Relaxed crystal structures

SrGeO3 (P-1), relaxed in HSE06:
{"group": "P-1", "cell": {"a": 8.68, "b": 9.981, "c": 11.245, "alpha": 73.82, "beta": 89.92, "gamma": 77.68}, "sites": [["Sr", "2i", 0.0713, 0.1511, 0.1583], ["Sr", "2i", 0.0998, 0.1496, 0.513], ["Sr", "2i", 0.2485, 0.4978, 0.0102], ["Sr", "2i", 0.2482, 0.5027, 0.5083], ["Sr", "2i", 0.4168, 0.8497, 0.3347], ["Sr", "2i", 0.419, 0.8427, 0.9882], ["Ge", "2i", 0.003, 0.4942, 0.7511], ["Ge", "2i", 0.1026, 0.7911, 0.2171], ["Ge", "2i", 0.2412, 0.2046, 0.8623], ["Ge", "2i", 0.2546, 0.7945, 0.7118], ["Ge", "2i", 0.4013, 0.2039, 0.3596], ["Ge", "2i", 0.4976, 0.507, 0.7484], ["O", "2i", 0.004, 0.5852, 0.8595], ["O", "2i", 0.0433, 0.4151, 0.4022], ["O", "2i", 0.078, 0.8963, 0.6357], ["O", "2i", 0.0922, 0.1113, 0.8447], ["O", "2i", 0.1223, 0.6273, 0.1787], ["O", "2i", 0.1268, 0.762, 0.3753], ["O", "2i", 0.1852, 0.3688, 0.7419], ["O", "2i", 0.2281, 0.8964, 0.1436], ["O", "2i", 0.2426, 0.7605, 0.8706], ["O", "2i", 0.2506, 0.2402, 0.0037], ["O", "2i", 0.2757, 0.1023, 0.3306], ["O", "2i", 0.3153, 0.6289, 0.6759], ["O", "2i", 0.3691, 0.238, 0.5012], ["O", "2i", 0.3829, 0.3681, 0.2404], ["O", "2i", 0.4014, 0.8916, 0.6489], ["O", "2i", 0.4204, 0.0977, 0.8468], ["O", "2i", 0.4535, 0.5862, 0.3582], ["O", "2i", 0.4953, 0.4157, 0.9018]]}

GaGeO3 (P21/c), relaxed in HSE06:
{"group": "P2_1/n", "cell": {"a": 9.986, "b": 8.818, "c": 5.594, "beta": 105.38}, "sites": [["Ga", "4e", 0.0063, 0.9058, 0.242], ["Ga", "4e", 0.7076, 0.0884, 0.2721], ["Ge", "4e", 0.293, 0.0992, 0.2301], ["Ge", "4e", -0.0007, 0.2766, 0.3022], ["O", "4e", 0.1041, 0.0854, 0.1262], ["O", "4e", 0.9025, 0.0889, 0.3691], ["O", "4e", 0.3545, 0.2794, 0.324], ["O", "4e", 0.6104, 0.2629, 0.1441], ["O", "4e", 0.3505, 0.0561, 0.9701], ["O", "4e", 0.6495, 0.0282, 0.5334]]}
